Relaxed structures: I-4 Cu2ZnSnSe4(100) on Pm-3m SrTiO3(100)

1 cell of Cu2ZnSnSe4(100) on 4 of SrTiO3(100), with [010] along [011]; the film is strained by −2.6% and −2.8% in the plane and +3.6% along its normal. The learned potential PET-MAD placed the film on the substrate, for up to three pairs of terminations. DFT then relaxed up to 6 Å on each side of the interface, with the rest of the substrate held and the rest of the film rigid, and the same atoms of each slab alone.

The interface (16 Cu, 60 O, 32 Se, 8 Sn, 20 Sr, 20 Ti and 8 Zn atoms), relaxed in r2SCAN+rVV10:
164
Lattice="3.902 3.902 0 -7.804 7.804 0 0 0 57.6" pbc="T T F"
O 0.046 1.979 7.045
O -1.913 3.936 7.039
O 1.989 3.936 7.039
O -3.856 5.881 7.045
O 0.046 5.881 7.045
O -5.815 7.838 7.039
O -1.913 7.838 7.039
O -3.856 9.783 7.045
Ti 1.89 1.905 7.132
Ti -2.012 5.807 7.132
Ti 1.89 5.807 7.132
Ti -2.012 9.709 7.132
Sr -0.035 3.886 8.873
Sr 3.867 3.886 8.873
Sr -3.937 7.788 8.873
Sr -0.035 7.788 8.873
O -1.932 1.957 8.973
O -5.834 5.859 8.973
O -1.932 5.859 8.973
O -5.834 9.761 8.973
Ti 1.908 1.948 10.941
O 0.022 1.952 10.923
O -1.923 3.902 10.924
O 1.979 3.902 10.924
Ti -1.994 5.85 10.941
Ti 1.908 5.85 10.941
O -3.88 5.854 10.923
O 0.022 5.854 10.923
O -5.825 7.804 10.924
O -1.923 7.804 10.924
O -3.88 9.755 10.923
Ti -1.994 9.752 10.941
Sr 0 0 12.863
O -1.951 1.951 12.863
O 1.951 1.951 12.863
Sr -3.902 3.902 12.863
Sr 0 3.902 12.863
O -5.853 5.853 12.863
O -1.951 5.853 12.863
Sr -3.902 7.804 12.863
Ti -1.951 1.951 14.814
O 0 1.951 14.814
Ti 1.951 1.951 14.814
O -1.951 3.902 14.814
O 1.951 3.902 14.814
Ti -5.853 5.853 14.814
O -3.902 5.853 14.814
Ti -1.951 5.853 14.814
O 0 5.853 14.814
O -5.853 7.804 14.814
O -1.951 7.804 14.814
O -3.902 9.755 14.814
Sr 0 0 16.765
O -1.951 1.951 16.765
O 1.951 1.951 16.765
Sr -3.902 3.902 16.765
Sr 0 3.902 16.765
O -5.853 5.853 16.765
O -1.951 5.853 16.765
Sr -3.902 7.804 16.765
Ti -1.951 1.951 18.716
O 0 1.951 18.716
Ti 1.951 1.951 18.716
O -1.951 3.902 18.716
O 1.951 3.902 18.716
Ti -5.853 5.853 18.716
O -3.902 5.853 18.716
Ti -1.951 5.853 18.716
O 0 5.853 18.716
O -5.853 7.804 18.716
O -1.951 7.804 18.716
O -3.902 9.755 18.716
Sr -0.002 0.002 20.634
O -1.947 1.958 20.637
O 1.948 1.955 20.629
Sr 0.002 3.899 20.645
O -1.948 5.852 20.637
Sr -3.901 7.808 20.643
O -1.952 9.748 20.631
Sr -3.897 3.9 20.653
O -5.956 7.818 22.549
O -0.004 2.047 22.617
O -2.053 3.889 22.646
O 2.054 3.889 22.567
O 0.001 5.746 22.594
O -3.895 5.962 22.591
O -1.844 7.82 22.63
O -3.9 9.657 22.609
Ti 1.945 5.846 22.685
Ti -5.839 5.86 22.669
Ti -1.946 5.855 22.686
Ti -5.849 9.754 22.671
Sr 0.009 3.898 24.428
Sr -7.796 7.796 24.383
Sr -3.897 7.809 24.433
Sr -3.904 3.908 24.49
O -1.942 5.869 24.527
O -5.84 5.987 24.523
O 1.937 5.732 24.551
O -5.853 9.746 24.553
Se -1.848 3.993 27.099
Se -2.101 7.974 27.129
Sn 1.971 5.695 28.391
Zn -1.804 6.011 28.42
Cu -1.845 9.444 28.792
Cu 1.995 3.208 29.031
Se -3.776 10.255 29.916
Se -3.818 6.033 29.981
Se 0.076 2.391 30.073
Se -0.002 6.196 30.106
Sn -3.834 8.142 31.443
Zn 0.109 0.453 31.467
Cu -3.802 4.211 31.473
Cu 0.077 4.301 31.484
Se 2.006 4.141 32.906
Se -1.874 4.351 32.877
Se -5.859 8.17 33.036
Se -1.755 8.194 32.997
Sn -1.872 2.312 34.417
Cu 2.044 2.299 34.426
Cu -5.778 6.217 34.418
Zn -1.887 6.229 34.427
Se -3.861 6.09 35.848
Se -3.821 10.21 35.81
Se 0.196 2.341 35.939
Se -0.006 6.219 35.979
Zn 0.064 0.376 37.369
Cu -3.809 4.25 37.369
Cu 0.075 4.266 37.36
Sn -3.823 8.165 37.359
Se 1.992 4.138 38.79
Se -1.87 4.357 38.752
Se -5.859 8.17 38.921
Se -1.755 8.194 38.882
Sn -1.872 2.312 40.301
Cu 2.044 2.299 40.311
Cu -5.778 6.217 40.303
Zn -1.887 6.229 40.312
Se -3.861 6.09 41.732
Se -3.821 10.21 41.695
Se 0.196 2.341 41.824
Se -0.006 6.219 41.863
Cu 0.075 4.266 43.245
Sn -3.823 8.165 43.244
Zn 0.064 0.376 43.254
Cu -3.809 4.25 43.254
Se -1.87 4.357 44.637
Se 1.992 4.138 44.675
Se -5.859 8.17 44.806
Se -1.755 8.194 44.766
Sn -1.898 2.312 46.181
Cu 1.987 2.293 46.228
Cu -5.729 6.227 46.153
Zn -1.939 6.2 46.225
Se -3.779 10.209 47.466
Se 0.124 2.297 47.717
Se -3.878 6.353 47.656
Se -0.015 6.081 47.83
Cu -0.543 8.219 48.524
Cu 0.876 4.168 48.936
Zn 0.205 0.279 49.108
Sn -3.166 8.394 49.22
Se -5.577 8.862 50.502
Se 2.253 3.489 50.651

The strained slab of I-4 Cu2ZnSnSe4(100) alone (16 Cu, 32 Se, 8 Sn and 8 Zn atoms), relaxed in r2SCAN+rVV10:
64
Lattice="3.902 3.902 0 -7.804 7.804 0 0 0 38.4" pbc="T T F"
Se -1.063 7.954 7.425
Se -2.512 4.074 7.538
Sn 1.825 5.549 8.84
Zn -1.771 6.071 8.938
Cu -1.747 9.338 9.105
Cu 2.003 2.946 9.526
Se -3.655 10.234 10.182
Se -3.787 6.168 10.334
Se -0.038 2.405 10.392
Se -0.004 6.155 10.583
Zn 0.144 0.456 11.79
Cu -3.792 4.291 11.799
Sn -3.807 8.217 11.847
Cu 0.091 4.23 11.939
Se -1.889 4.364 13.248
Se 2.068 4.138 13.253
Se -5.842 8.183 13.391
Se -1.737 8.208 13.351
Sn -1.854 2.325 14.771
Cu 2.062 2.313 14.781
Cu -5.76 6.231 14.772
Zn -1.869 6.242 14.781
Se -3.843 6.103 16.202
Se -3.804 10.224 16.165
Se 0.214 2.355 16.294
Se 0.011 6.232 16.333
Zn 0.082 0.389 17.724
Cu -3.791 4.264 17.723
Cu 0.093 4.28 17.715
Sn -3.805 8.178 17.713
Se 2.01 4.152 19.145
Se -1.852 4.371 19.107
Se -1.737 8.208 19.236
Se -5.842 8.183 19.276
Sn -1.854 2.325 20.656
Cu 2.062 2.313 20.666
Cu -5.76 6.231 20.657
Zn -1.869 6.242 20.666
Se -3.804 10.224 22.049
Se -3.843 6.103 22.087
Se 0.214 2.355 22.178
Se 0.011 6.232 22.218
Zn 0.082 0.389 23.609
Cu -3.791 4.264 23.608
Cu 0.093 4.28 23.599
Sn -3.805 8.178 23.598
Se 2.01 4.152 25.029
Se -1.852 4.371 24.991
Se -1.737 8.208 25.121
Se -5.842 8.183 25.16
Sn -1.881 2.325 26.535
Cu -5.711 6.241 26.507
Cu 2.005 2.307 26.582
Zn -1.921 6.214 26.58
Se -3.762 10.222 27.82
Se -3.86 6.367 28.01
Se 0.142 2.311 28.072
Se 0.003 6.095 28.184
Cu -0.525 8.233 28.878
Cu 0.894 4.181 29.29
Zn 0.223 0.292 29.462
Sn -3.148 8.407 29.574
Se -5.559 8.876 30.857
Se 2.271 3.503 31.005

The interface (16 Cu, 60 O, 32 Se, 8 Sn, 20 Sr, 20 Ti and 8 Zn atoms), relaxed in r2SCAN+rVV10:
164
Lattice="3.902 3.902 0 -7.804 7.804 0 0 0 57.6" pbc="T T F"
O 0.046 1.979 6.738
O -1.913 3.936 6.732
O 1.989 3.936 6.732
O -3.856 5.881 6.738
O 0.046 5.881 6.738
O -5.815 7.838 6.732
O -1.913 7.838 6.732
O -3.856 9.783 6.738
Ti 1.89 1.905 6.826
Ti -2.012 5.807 6.826
Ti 1.89 5.807 6.826
Ti -2.012 9.709 6.826
Sr -0.035 3.886 8.566
Sr 3.867 3.886 8.566
Sr -3.937 7.788 8.566
Sr -0.035 7.788 8.566
O -1.932 1.957 8.666
O -5.834 5.859 8.666
O -1.932 5.859 8.666
O -5.834 9.761 8.666
Ti 1.908 1.948 10.634
O 0.022 1.952 10.616
O -1.923 3.902 10.617
O 1.979 3.902 10.617
Ti -1.994 5.85 10.634
Ti 1.908 5.85 10.634
O -3.88 5.854 10.616
O 0.022 5.854 10.616
O -5.825 7.804 10.617
O -1.923 7.804 10.617
O -3.88 9.755 10.616
Ti -1.994 9.752 10.634
Sr 0 0 12.556
O -1.951 1.951 12.556
O 1.951 1.951 12.556
Sr -3.902 3.902 12.556
Sr 0 3.902 12.556
O -5.853 5.853 12.556
O -1.951 5.853 12.556
Sr -3.902 7.804 12.556
Ti -1.951 1.951 14.507
O 0 1.951 14.507
Ti 1.951 1.951 14.507
O -1.951 3.902 14.507
O 1.951 3.902 14.507
Ti -5.853 5.853 14.507
O -3.902 5.853 14.507
Ti -1.951 5.853 14.507
O 0 5.853 14.507
O -5.853 7.804 14.507
O -1.951 7.804 14.507
O -3.902 9.755 14.507
Sr 0 0 16.458
O -1.951 1.951 16.458
O 1.951 1.951 16.458
Sr -3.902 3.902 16.458
Sr 0 3.902 16.458
O -5.853 5.853 16.458
O -1.951 5.853 16.458
Sr -3.902 7.804 16.458
Ti -1.951 1.951 18.409
O 0 1.951 18.409
Ti 1.951 1.951 18.409
O -1.951 3.902 18.409
O 1.951 3.902 18.409
Ti -5.853 5.853 18.409
O -3.902 5.853 18.409
Ti -1.951 5.853 18.409
O 0 5.853 18.409
O -5.853 7.804 18.409
O -1.951 7.804 18.409
O -3.902 9.755 18.409
Sr -0.001 0.004 20.319
O 1.952 1.955 20.348
Sr -0.005 3.907 20.324
O 1.953 5.847 20.342
O -1.952 5.853 20.341
Sr -3.9 7.802 20.316
Sr -0.001 7.803 20.318
O -1.953 9.755 20.338
O 0.004 1.912 22.31
Ti 1.95 1.961 22.346
O -1.915 3.908 22.311
O 1.911 3.894 22.329
O -3.903 5.81 22.301
O -0.004 5.894 22.303
O -5.804 7.804 22.288
O -2 7.808 22.294
O -3.902 9.803 22.307
Ti -1.956 1.956 22.369
Ti -5.855 5.858 22.353
Ti -1.956 5.854 22.357
Sr -0.016 3.912 24.104
Sr -7.772 7.815 24.074
Sr -3.908 7.811 24.06
Sr -0.03 7.81 24.069
O 1.947 5.856 24.237
O -5.847 5.855 24.252
O -1.954 5.892 24.259
O -5.843 9.681 24.268
Se 2.023 3.472 26.683
Se -2.094 3.741 26.83
Sn 1.9 5.488 28.192
Cu 1.54 2.28 28.54
Zn -1.778 5.084 28.666
Cu -2.076 9.574 29.433
Se -4.259 9.635 29.812
Se -3.816 5.6 29.909
Se -0.134 1.785 30.022
Se -0.001 5.722 30.023
Cu -0.089 3.762 31.381
Zn -4.014 11.515 31.427
Sn -3.987 7.655 31.462
Cu -0.076 7.662 31.45
Se -2.018 3.798 32.816
Se 1.809 3.573 32.851
Se -1.923 7.628 32.949
Se -6.028 7.603 32.988
Sn 1.861 5.647 34.369
Zn -2.055 5.662 34.379
Cu -5.929 9.537 34.379
Cu -2.045 9.553 34.37
Se -4.03 5.523 35.8
Se -3.99 9.644 35.762
Se 0.028 1.774 35.891
Se -0.175 5.652 35.931
Cu -0.094 3.7 37.312
Sn -3.992 7.598 37.311
Cu -0.076 7.586 37.321
Zn -4.006 11.515 37.321
Se 1.823 3.572 38.742
Se -2.039 3.791 38.704
Se -1.923 7.628 38.834
Se -6.028 7.603 38.873
Sn 1.861 5.647 40.253
Zn -2.055 5.662 40.264
Cu -5.929 9.537 40.263
Cu -2.045 9.553 40.255
Se -3.99 9.644 41.647
Se -4.03 5.523 41.684
Se 0.028 1.774 41.776
Se -0.175 5.652 41.815
Cu -0.094 3.7 43.197
Sn -3.992 7.598 43.196
Cu -0.076 7.586 43.206
Zn -4.006 11.515 43.206
Se 1.823 3.572 44.627
Se -2.039 3.791 44.589
Se -1.923 7.628 44.718
Se -6.028 7.603 44.758
Sn 1.825 5.642 46.117
Zn -2.056 5.661 46.175
Cu -5.986 9.55 46.172
Cu -2.092 9.554 46.15
Se -4.05 5.666 47.556
Se -4.024 9.493 47.562
Se -0.041 1.544 47.675
Se -0.161 5.923 47.745
Cu -0.128 3.725 48.064
Zn -7.297 7.317 48.996
Cu -0.702 7.92 49.07
Sn -3.888 7.553 49.366
Se -1.937 7.306 50.847
Se -5.962 7.83 50.776

The strained slab of I-4 Cu2ZnSnSe4(100) alone (16 Cu, 32 Se, 8 Sn and 8 Zn atoms), relaxed in r2SCAN+rVV10:
64
Lattice="3.902 3.902 0 -7.804 7.804 0 0 0 38.4" pbc="T T F"
Se 2.161 3.582 7.15
Se -2.259 3.725 7.234
Sn 1.895 5.541 8.626
Cu 1.505 2.376 8.933
Zn -1.766 5.057 9.028
Cu -2.089 9.566 9.909
Se -4.288 9.622 10.228
Se -3.81 5.614 10.317
Se -0.13 1.806 10.44
Se -0.026 5.696 10.438
Cu -0.103 3.757 11.828
Cu -0.1 7.662 11.827
Zn -4.015 11.512 11.816
Sn -3.992 7.654 11.874
Se -2.05 3.795 13.23
Se 1.814 3.577 13.267
Se -6.036 7.603 13.398
Se -1.931 7.627 13.358
Sn 1.853 5.647 14.778
Zn -2.063 5.662 14.788
Cu -5.937 9.537 14.788
Cu -2.053 9.553 14.779
Se -4.038 5.523 16.209
Se -3.998 9.644 16.172
Se 0.02 1.774 16.301
Se -0.183 5.652 16.34
Cu -0.102 3.7 17.722
Sn -4 7.598 17.72
Cu -0.084 7.586 17.73
Zn -4.014 11.515 17.731
Se -2.047 3.791 19.114
Se 1.815 3.572 19.151
Se -1.931 7.627 19.243
Se -6.036 7.603 19.283
Sn 1.853 5.647 20.663
Zn -2.063 5.662 20.673
Cu -5.937 9.537 20.673
Cu -2.053 9.553 20.664
Se -4.038 5.523 22.094
Se -3.998 9.644 22.056
Se 0.02 1.774 22.185
Se -0.183 5.652 22.225
Cu -0.102 3.7 23.606
Sn -4 7.598 23.605
Cu -0.084 7.586 23.615
Zn -4.014 11.515 23.616
Se 1.815 3.572 25.036
Se -2.047 3.791 24.998
Se -1.931 7.627 25.128
Se -6.036 7.603 25.167
Sn 1.818 5.642 26.526
Zn -2.064 5.661 26.585
Cu -5.994 9.55 26.581
Cu -2.1 9.554 26.56
Se -4.058 5.666 27.966
Se -4.032 9.493 27.971
Se -0.049 1.544 28.085
Se -0.169 5.923 28.154
Cu -0.135 3.725 28.473
Zn -7.305 7.317 29.405
Cu -0.71 7.92 29.48
Sn -3.896 7.553 29.776
Se -5.97 7.83 31.186
Se -1.945 7.306 31.257

The interface (16 Cu, 60 O, 32 Se, 8 Sn, 20 Sr, 20 Ti and 8 Zn atoms), relaxed in r2SCAN+rVV10:
164
Lattice="3.902 3.902 0 -7.804 7.804 0 0 0 57.6" pbc="T T F"
O 1.948 1.948 7.017
O -1.954 5.85 7.017
O 1.948 5.85 7.017
O -1.954 9.752 7.017
Sr -3.898 3.904 7.226
Sr 0.004 3.904 7.226
Sr -7.8 7.806 7.226
Sr -3.898 7.806 7.226
Ti -1.95 1.952 8.918
Ti 1.952 1.952 8.918
Ti -5.852 5.854 8.918
Ti -1.95 5.854 8.918
O -0.001 1.949 8.963
O -1.952 3.9 8.962
O 1.95 3.9 8.962
O -3.903 5.851 8.963
O -0.001 5.851 8.963
O -5.854 7.802 8.962
O -1.952 7.802 8.962
O -3.903 9.753 8.963
O 1.95 1.949 10.929
O -1.952 5.851 10.929
O 1.95 5.851 10.929
O -1.952 9.753 10.929
Sr 0.002 0.001 10.971
Sr -3.9 3.903 10.971
Sr 0.002 3.903 10.971
Sr -3.9 7.805 10.971
Ti -1.951 1.951 12.864
O 0 1.951 12.864
Ti 1.951 1.951 12.864
O -1.951 3.902 12.864
O 1.951 3.902 12.864
Ti -5.853 5.853 12.864
O -3.902 5.853 12.864
Ti -1.951 5.853 12.864
O 0 5.853 12.864
O -5.853 7.804 12.864
O -1.951 7.804 12.864
O -3.902 9.755 12.864
Sr 0 0 14.815
O -1.951 1.951 14.815
O 1.951 1.951 14.815
Sr -3.902 3.902 14.815
Sr 0 3.902 14.815
O -5.853 5.853 14.815
O -1.951 5.853 14.815
Sr -3.902 7.804 14.815
Ti -1.951 1.951 16.766
O 0 1.951 16.766
Ti 1.951 1.951 16.766
O -1.951 3.902 16.766
O 1.951 3.902 16.766
Ti -5.853 5.853 16.766
O -3.902 5.853 16.766
Ti -1.951 5.853 16.766
O 0 5.853 16.766
O -5.853 7.804 16.766
O -1.951 7.804 16.766
O -3.902 9.755 16.766
Sr 0 0 18.717
O -1.951 1.951 18.717
O 1.951 1.951 18.717
Sr -3.902 3.902 18.717
Sr 0 3.902 18.717
O -5.853 5.853 18.717
O -1.951 5.853 18.717
Sr -3.902 7.804 18.717
Ti -1.978 5.817 20.64
O 0.005 5.985 20.623
Ti -1.994 9.723 20.64
O -3.877 9.887 20.618
O 0.02 1.859 20.71
O -1.823 3.923 20.657
O 1.858 3.917 20.669
O -3.886 5.758 20.693
Ti 1.905 5.82 20.657
O -5.719 7.812 20.654
O -2.048 7.822 20.663
Ti -5.876 9.712 20.659
O -1.896 5.891 22.625
O 1.866 5.892 22.599
O -5.718 9.736 22.602
O -1.983 9.768 22.636
Sr -0.029 3.869 22.694
Sr -3.926 7.767 22.726
Sr -0.027 7.783 22.729
Sr -3.931 11.67 22.712
O 0.044 1.96 24.341
O 1.97 3.937 24.49
O -1.909 3.953 24.516
Ti -2 5.795 24.46
Ti 1.877 5.787 24.466
Ti -5.91 9.688 24.468
Ti -2.015 9.694 24.477
O -3.857 5.891 24.551
O 0.042 5.891 24.639
O -5.812 7.838 24.585
O -1.91 7.846 24.58
O -3.856 9.797 24.647
Se -1.236 2.044 27.172
Se 1.232 2.04 27.228
Sn -6.104 7.328 28.299
Zn 2.01 4.012 28.59
Cu -1.886 3.539 28.742
Cu -2.052 8.602 29.009
Se -3.822 4.324 29.767
Se -4.096 8.145 29.896
Se 0.003 4.123 29.972
Se -0.066 0.157 30.147
Cu -0.006 2.19 31.378
Sn -0.03 6.202 31.43
Zn -3.894 6.253 31.369
Cu -3.937 9.938 31.497
Se 1.899 2.304 32.819
Se -5.865 5.985 32.825
Se -1.863 2.252 32.924
Se -2.066 6.129 32.964
Cu -1.985 4.177 34.345
Sn -5.883 8.075 34.344
Zn 1.906 4.188 34.354
Cu -1.967 8.063 34.354
Se -3.93 4.268 35.737
Se -0.068 4.049 35.775
Se -0.115 0.276 35.906
Se -3.814 8.104 35.867
Cu -0.016 2.21 37.296
Zn -3.947 6.139 37.297
Sn -0.03 6.124 37.286
Cu -3.936 10.03 37.288
Se 1.923 2.317 38.68
Se -5.921 6 38.717
Se -1.863 2.252 38.809
Se -2.066 6.129 38.848
Cu -1.985 4.177 40.23
Zn 1.906 4.188 40.239
Sn -5.883 8.075 40.228
Cu -1.967 8.063 40.238
Se -3.93 4.268 41.622
Se -0.068 4.049 41.66
Se -0.115 0.276 41.791
Se -3.814 8.104 41.751
Cu -0.016 2.21 43.181
Zn -3.947 6.139 43.181
Sn -0.03 6.124 43.171
Cu -3.936 10.03 43.172
Se 1.923 2.317 44.564
Se -5.921 6 44.602
Se -1.863 2.252 44.694
Se -2.066 6.129 44.733
Cu -1.935 4.187 46.08
Sn -5.909 8.075 46.108
Zn 1.854 4.16 46.153
Cu -2.023 8.057 46.155
Se -3.888 4.266 47.393
Se -0.085 4.312 47.583
Se -3.886 8.061 47.644
Se -0.123 0.139 47.757
Cu -0.652 2.276 48.451
Cu -3.135 9.931 48.863
Zn -3.806 6.042 49.035
Sn 0.628 6.353 49.147
Se -1.784 6.821 50.43
Se -1.758 9.252 50.578
